Relaxed structures: Hf on CdSe(000-1)

The contact is strained to fit the semiconductor's face, in one or more orientations, and the learned potential PET-MAD chose the terminations. DFT then relaxed each cell, with the semiconductor's middle held.

A periodic cell with two interfaces (Cd27Hf43Se33), relaxed in r2SCAN:
103
Lattice="8.6923 0 0 4.3461 7.5277 0 4.5345 2.0014 40.6809" pbc="T T T"
Cd 2.173 1.255 1.332
Cd 6.519 1.255 1.332
Cd 4.346 5.019 1.332
Cd 8.692 5.019 1.332
Se 6.519 3.764 2.212
Se 10.865 3.764 2.212
Se 8.692 7.528 2.212
Se 13.038 7.528 2.212
Cd 6.519 3.764 4.877
Cd 10.865 3.764 4.877
Cd 8.692 7.528 4.877
Cd 13.038 7.528 4.877
Se 2.173 1.255 5.757
Se 6.519 1.255 5.757
Se 4.346 5.019 5.757
Se 8.692 5.019 5.757
Cd 8.693 5.016 8.393
Cd 6.579 1.134 8.453
Cd 2.039 1.252 8.451
Cd 4.414 5.122 8.451
Se 6.573 3.695 9.279
Se 10.898 3.836 9.278
Se 8.61 7.514 9.283
Se 13.038 7.521 9.423
Cd 7.201 3.564 11.834
Cd 10.706 4.452 11.833
Cd 8.166 7.041 11.837
Se 9.928 1.533 12.504
Se 5.076 5.694 12.512
Se 11.094 7.82 12.508
Se 4.352 2.508 12.58
Hf 8.039 1.801 14.321
Hf 8.695 5.018 14.341
Hf 11.808 6.046 14.329
Hf 6.248 7.201 14.34
Hf 11.16 2.921 14.433
Hf 5.648 3.933 14.439
Hf 9.284 8.199 14.436
Hf 13.034 7.527 16.744
Hf 3.09 1.086 16.813
Hf 6.228 2.121 16.809
Hf 9.262 3.218 16.778
Hf 12.428 4.312 16.812
Hf 6.862 5.42 16.789
Hf 9.964 6.394 16.777
Hf 8.081 1.775 19.328
Hf 11.173 2.872 19.334
Hf 5.597 3.95 19.34
Hf 8.69 5.006 19.349
Hf 11.804 6.095 19.328
Hf 6.205 7.168 19.341
Hf 9.31 8.228 19.334
Hf 3.108 1.077 21.782
Hf 6.198 2.126 21.76
Hf 9.327 3.191 21.77
Hf 12.379 4.287 21.778
Hf 6.827 5.373 21.803
Hf 9.951 6.443 21.77
Hf 13.031 7.497 21.77
Hf 8.05 1.808 24.274
Hf 5.493 3.884 24.276
Hf 8.749 4.969 24.295
Hf 14.892 7.249 24.328
Hf 11.191 2.867 24.417
Hf 11.859 6.03 24.376
Hf 9.302 8.183 24.354
Hf 6.781 5.383 26.579
Hf 6.265 2.187 26.714
Hf 12.998 7.598 26.725
Hf 9.208 3.225 26.762
Hf 9.944 6.394 26.753
Hf 7.503 8.58 26.812
Hf 12.424 4.254 26.882
Se 13.602 5.864 28.645
Se 8.015 6.685 28.591
Se 10.444 4.586 28.712
Se 8.159 1.705 28.823
Se 4.52 2.383 28.816
Hf 6.654 3.949 29.155
Cd 11.056 5.568 31.183
Cd 6.808 5.992 31.268
Cd 8.832 1.807 31.546
Cd 4.538 1.918 31.538
Se 6.721 3.28 32.142
Se 11.005 3.117 32.262
Se 13.167 6.835 32.261
Se 9.043 6.959 32.278
Cd 6.708 3.256 34.924
Cd 11.054 3.256 34.924
Cd 8.881 7.02 34.924
Cd 13.227 7.02 34.924
Se 4.535 2.001 35.804
Se 8.881 2.001 35.804
Se 6.708 5.765 35.804
Se 11.054 5.765 35.804
Cd 4.535 2.001 38.469
Cd 8.881 2.001 38.469
Cd 6.708 5.765 38.469
Cd 11.054 5.765 38.469
Se 6.708 3.256 39.349
Se 11.054 3.256 39.349
Se 8.881 7.02 39.349
Se 13.227 7.02 39.349

A periodic cell with two interfaces (Cd48Hf91Se59), relaxed in r2SCAN:
198
Lattice="8.6923 7.5277 0 -10.8653 3.7639 0 -3.0107 -0.3596 43.4502" pbc="T T T"
Cd -2.173 1.255 1.332
Cd -8.692 5.019 1.332
Cd -4.346 5.019 1.332
Cd 0 5.019 1.332
Cd 4.346 5.019 1.332
Cd -2.173 8.782 1.332
Cd 2.173 8.782 1.332
Se -10.865 3.764 2.212
Se -6.519 3.764 2.212
Se -2.173 3.764 2.212
Se 2.173 3.764 2.212
Se -4.346 7.528 2.212
Se 0 7.528 2.212
Se 4.346 7.528 2.212
Cd -10.865 3.764 4.877
Cd -6.519 3.764 4.877
Cd -2.173 3.764 4.877
Cd 2.173 3.764 4.877
Cd -4.346 7.528 4.877
Cd 0 7.528 4.877
Cd 4.346 7.528 4.877
Se -2.173 1.255 5.757
Se -8.692 5.019 5.757
Se -4.346 5.019 5.757
Se 0 5.019 5.757
Se 4.346 5.019 5.757
Se -2.173 8.782 5.757
Se 2.173 8.782 5.757
Cd -2.063 1.497 8.316
Cd 4.326 5.021 8.4
Cd -8.704 5.068 8.436
Cd 0.043 5.129 8.387
Cd -2.192 8.816 8.398
Cd -4.275 5.021 8.46
Cd 2.069 8.82 8.536
Se 4.421 7.594 9.039
Se -10.931 3.776 9.257
Se -6.52 3.838 9.359
Se 2.185 3.793 9.404
Se -2.017 3.865 9.437
Se -4.382 7.533 9.426
Se -0.129 7.542 9.431
Cd 6.369 7.054 10.75
Cd -1.287 7.052 11.945
Cd 2.832 3.61 12.006
Cd -0.747 3.9 11.959
Cd -6.659 4.293 11.996
Cd -4.901 7.08 12.036
Se -9.696 4.967 12.625
Se 1.425 6.256 12.633
Se -2.091 1.395 12.677
Se -5.344 1.626 12.681
Se -3.604 4.428 12.652
Se 4.63 6.025 12.695
Se 0.208 9.449 12.686
Se -3.034 9.486 12.664
Hf -11.477 3.98 14.516
Hf 4.852 8.036 14.516
Hf 1.674 8.275 14.546
Hf 1.145 2.917 14.601
Hf -2.018 3.192 14.599
Hf -5.22 3.451 14.597
Hf -8.311 3.737 14.594
Hf 2.957 5.357 14.624
Hf -0.251 5.688 14.593
Hf -3.324 6.115 14.61
Hf -6.537 6.311 14.552
Hf -1.47 8.605 14.596
Hf -4.691 8.845 14.637
Hf -0.519 2.058 17.004
Hf -3.7 2.342 17.015
Hf -6.871 2.622 17.029
Hf -10.036 2.933 17.026
Hf -5.032 5.271 17.016
Hf -8.2 5.551 17.014
Hf 6.356 6.995 17.006
Hf 3.191 7.259 17.019
Hf -0.003 7.546 17.038
Hf 1.302 4.686 17.068
Hf -1.872 4.959 17.063
Hf -3.157 7.863 17.071
Hf -6.369 8.127 17.055
Hf 1.156 2.838 19.629
Hf -2.02 3.12 19.622
Hf -5.193 3.417 19.623
Hf -8.367 3.711 19.621
Hf -11.546 3.996 19.609
Hf 2.993 5.451 19.636
Hf -0.189 5.734 19.641
Hf -3.359 6.022 19.631
Hf -6.534 6.314 19.622
Hf 4.834 8.048 19.615
Hf 1.663 8.335 19.617
Hf -1.506 8.635 19.624
Hf -4.694 8.926 19.618
Hf -0.512 2.071 22.122
Hf -3.686 2.35 22.129
Hf -6.875 2.639 22.124
Hf -10.042 2.937 22.12
Hf -1.85 4.952 22.142
Hf -5.034 5.254 22.128
Hf -8.207 5.54 22.133
Hf 6.336 6.987 22.113
Hf 3.155 7.277 22.133
Hf -0.011 7.559 22.127
Hf -3.19 7.852 22.119
Hf -6.37 8.15 22.131
Hf 1.327 4.668 22.155
Hf -5.199 3.417 24.632
Hf -8.361 3.731 24.637
Hf -11.552 4.012 24.616
Hf -3.342 6.002 24.635
Hf -6.53 6.327 24.645
Hf 4.809 8.046 24.632
Hf -1.504 8.627 24.621
Hf -4.702 8.911 24.621
Hf 1.148 2.85 24.677
Hf -2.007 3.119 24.651
Hf 2.989 5.428 24.68
Hf -0.162 5.74 24.677
Hf 1.645 8.34 24.65
Hf -10.06 2.953 27.143
Hf 6.318 6.968 27.144
Hf -3.164 7.826 27.139
Hf -3.727 2.366 27.206
Hf -6.836 2.649 27.206
Hf -1.787 4.96 27.242
Hf -5.026 5.204 27.208
Hf -8.237 5.592 27.244
Hf 3.128 7.215 27.243
Hf -0.498 2.047 27.252
Hf -0.017 7.562 27.258
Hf -6.36 8.147 27.253
Hf 1.322 4.658 27.386
Hf -3.868 0.528 29.626
Hf -8.361 3.706 29.615
Hf -11.673 3.898 29.584
Hf -3.351 6.008 29.627
Hf -1.542 8.775 29.572
Hf -4.541 8.852 29.569
Hf -2.091 3.127 29.664
Hf -6.486 6.236 29.669
Hf 1.715 8.409 29.68
Hf 1.099 2.772 29.833
Hf -5.181 3.416 29.761
Hf 3.083 5.411 29.824
Hf -0.191 5.814 29.832
Se -0.556 3.899 31.637
Se -10.117 4.231 31.587
Se 5.278 6.267 31.582
Se 1.62 6.689 31.64
Se -7.922 7.182 31.638
Se -1.999 7.272 31.589
Se -3.511 2.153 31.67
Se -7.121 2.609 31.669
Se -4.927 5.505 31.676
Cd -5.185 3.411 33.786
Cd -9.489 3.473 34.168
Cd -2.974 7.106 34.171
Cd 5.608 7.176 34.172
Cd -0.863 3.404 34.272
Cd -7.34 7.154 34.271
Cd 1.344 7.195 34.275
Se -5.189 0.977 35.019
Se -11.747 4.637 35.02
Se -7.288 4.631 35.02
Se -3.075 4.621 35.02
Se -5.137 8.402 35.019
Se -0.838 8.481 35.02
Se 1.335 4.663 35.08
Cd -5.184 0.895 37.694
Cd -11.703 4.659 37.694
Cd -7.357 4.659 37.694
Cd -3.011 4.659 37.694
Cd 1.335 4.659 37.694
Cd -5.184 8.423 37.694
Cd -0.838 8.423 37.694
Se -9.53 3.404 38.573
Se -5.184 3.404 38.573
Se -0.838 3.404 38.573
Se -7.357 7.168 38.573
Se -3.011 7.168 38.573
Se 1.335 7.168 38.573
Se 5.682 7.168 38.573
Cd -9.53 3.404 41.238
Cd -5.184 3.404 41.238
Cd -0.838 3.404 41.238
Cd -7.357 7.168 41.238
Cd -3.011 7.168 41.238
Cd 1.335 7.168 41.238
Cd 5.682 7.168 41.238
Se -5.184 0.895 42.118
Se -11.703 4.659 42.118
Se -7.357 4.659 42.118
Se -3.011 4.659 42.118
Se 1.335 4.659 42.118
Se -5.184 8.423 42.118
Se -0.838 8.423 42.118

A periodic cell with two interfaces (Cd48Hf91Se58), relaxed in r2SCAN:
197
Lattice="8.6923 7.5277 0 -10.8653 3.7639 0 4.3039 -1.5173 43.3232" pbc="T T T"
Cd -2.173 1.255 1.332
Cd -8.692 5.019 1.332
Cd -4.346 5.019 1.332
Cd 0 5.019 1.332
Cd 4.346 5.019 1.332
Cd -2.173 8.782 1.332
Cd 2.173 8.782 1.332
Se 0 0 2.212
Se -6.519 3.764 2.212
Se -2.173 3.764 2.212
Se 2.173 3.764 2.212
Se -4.346 7.528 2.212
Se 0 7.528 2.212
Se 4.346 7.528 2.212
Cd 0 0 4.877
Cd -6.519 3.764 4.877
Cd -2.173 3.764 4.877
Cd 2.173 3.764 4.877
Cd -4.346 7.528 4.877
Cd 0 7.528 4.877
Cd 4.346 7.528 4.877
Se -2.173 1.255 5.757
Se 2.173 1.255 5.757
Se -4.346 5.019 5.757
Se 0 5.019 5.757
Se 4.346 5.019 5.757
Se -2.173 8.782 5.757
Se 2.173 8.782 5.757
Cd -2.153 1.298 8.394
Cd 4.432 4.989 8.437
Cd -4.404 5.134 8.394
Cd -2.33 8.684 8.378
Cd 2.213 8.744 8.384
Cd 2.152 1.172 8.493
Cd -0.022 5.077 8.499
Se -6.476 3.684 9.297
Se 2.173 3.748 9.271
Se -2.25 3.816 9.281
Se 8.619 7.431 9.31
Se -0.028 7.641 9.297
Se 4.413 7.568 9.312
Se -4.394 7.512 9.416
Cd -5.993 2.921 11.815
Cd -2.891 4.008 11.845
Cd 5.014 8.277 11.83
Cd 2.385 3.728 11.881
Cd 8.164 6.744 11.857
Cd -0.112 8.323 11.865
Se -0.566 2.163 12.477
Se -8.661 4.145 12.472
Se 5.231 5.306 12.494
Se -0.259 5.364 12.535
Se -5.796 5.729 12.488
Se 2.487 7.018 12.499
Se -2.855 7.238 12.501
Hf -1.53 0.675 14.421
Hf 1.384 2.163 14.385
Hf -4.143 2.488 14.402
Hf 4.204 3.639 14.38
Hf -6.806 4.182 14.45
Hf 7.101 5.113 14.373
Hf 1.586 5.312 14.431
Hf -3.914 5.629 14.37
Hf 1.698 8.612 14.423
Hf -0.977 10.204 14.424
Hf -1.324 3.868 14.464
Hf 4.383 6.863 14.463
Hf -1.071 7.102 14.471
Hf 0.377 0.622 16.828
Hf 6.074 3.51 16.82
Hf 3.216 2.089 16.854
Hf -2.308 2.331 16.875
Hf 0.552 3.803 16.873
Hf -4.947 4.108 16.86
Hf 3.407 5.254 16.882
Hf -2.125 5.533 16.88
Hf 6.242 6.681 16.888
Hf 0.756 7 16.869
Hf 3.552 8.467 16.872
Hf -1.966 8.726 16.892
Hf 0.871 10.182 16.885
Hf -1.452 0.723 19.464
Hf 1.391 2.171 19.454
Hf -4.126 2.469 19.467
Hf 4.235 3.62 19.46
Hf -1.286 3.903 19.471
Hf -6.795 4.208 19.459
Hf 7.063 5.062 19.459
Hf 1.561 5.351 19.463
Hf -3.956 5.653 19.454
Hf 9.907 6.521 19.454
Hf 4.395 6.814 19.465
Hf -1.109 7.091 19.462
Hf 1.727 8.547 19.46
Hf 0.385 0.63 21.96
Hf 3.225 2.075 21.966
Hf -2.284 2.365 21.988
Hf 6.08 3.52 21.961
Hf 0.556 3.808 21.97
Hf -4.953 4.105 21.97
Hf 3.404 5.265 21.968
Hf -2.115 5.542 21.963
Hf 6.24 6.71 21.973
Hf 0.727 6.997 21.954
Hf 3.574 8.449 21.971
Hf -1.951 8.733 21.954
Hf 0.895 10.187 21.953
Hf -1.448 0.738 24.507
Hf 1.384 2.164 24.485
Hf -4.116 2.452 24.509
Hf 4.235 3.622 24.477
Hf -1.297 3.911 24.511
Hf -6.778 4.209 24.469
Hf 7.059 5.084 24.472
Hf 1.555 5.336 24.473
Hf -3.945 5.652 24.486
Hf 9.914 6.53 24.452
Hf 4.394 6.814 24.489
Hf -1.127 7.088 24.46
Hf 1.737 8.54 24.457
Hf 6.047 3.525 27.048
Hf 8.918 4.994 26.985
Hf 0.709 6.961 26.983
Hf 0.922 10.174 26.983
Hf 0.381 0.617 27.082
Hf 3.262 2.091 27.053
Hf 0.507 3.796 27.078
Hf -4.912 4.061 27.079
Hf 3.405 5.222 27.06
Hf -2.115 5.548 27.093
Hf 6.253 6.757 27.08
Hf 3.571 8.442 27.089
Hf -2.279 2.357 27.201
Hf 10.066 6.483 29.407
Hf -1.153 7.236 29.416
Hf 1.624 8.429 29.4
Hf 4.07 0.432 29.48
Hf 1.44 2.201 29.494
Hf 7.076 5.06 29.47
Hf 1.554 5.357 29.485
Hf -4.024 5.672 29.501
Hf 4.401 6.736 29.508
Hf -1.385 0.693 29.65
Hf 4.227 3.615 29.624
Hf -4.176 2.41 29.652
Hf -1.3 3.974 29.657
Se -6.507 2.364 31.415
Se -0.19 5.987 31.425
Se 8.511 6.221 31.415
Se 3.139 1.844 31.49
Se -0.271 2.319 31.485
Se 6.296 3.57 31.495
Se -3.281 4.134 31.492
Se 3.242 5.427 31.502
Se 5.365 8.153 31.5
Cd -2.234 2.248 33.748
Cd 6.475 2.25 33.947
Cd 2.128 2.272 34.027
Cd 4.288 6.007 34.006
Cd -6.553 2.318 34.147
Cd -0.015 5.984 34.148
Cd 8.58 6.006 34.139
Se 2.086 -0.25 34.892
Se -4.343 3.523 34.896
Se -0.075 3.466 34.899
Se 4.313 3.503 34.918
Se 8.647 3.486 34.889
Se 2.133 7.308 34.895
Se 6.426 7.307 34.896
Cd 2.131 -0.263 37.567
Cd -4.388 3.501 37.567
Cd -0.042 3.501 37.567
Cd 4.304 3.501 37.567
Cd 8.65 3.501 37.567
Cd 2.131 7.265 37.567
Cd 6.477 7.265 37.567
Se -2.215 2.247 38.446
Se 2.131 2.247 38.446
Se 6.477 2.247 38.446
Se -0.042 6.01 38.446
Se 4.304 6.01 38.446
Se 8.65 6.01 38.446
Se 2.131 9.774 38.446
Cd -2.215 2.247 41.111
Cd 2.131 2.247 41.111
Cd 6.477 2.247 41.111
Cd -0.042 6.01 41.111
Cd 4.304 6.01 41.111
Cd 8.65 6.01 41.111
Cd 2.131 9.774 41.111
Se 2.131 -0.263 41.991
Se -4.388 3.501 41.991
Se -0.042 3.501 41.991
Se 4.304 3.501 41.991
Se 8.65 3.501 41.991
Se 2.131 7.265 41.991
Se 6.477 7.265 41.991
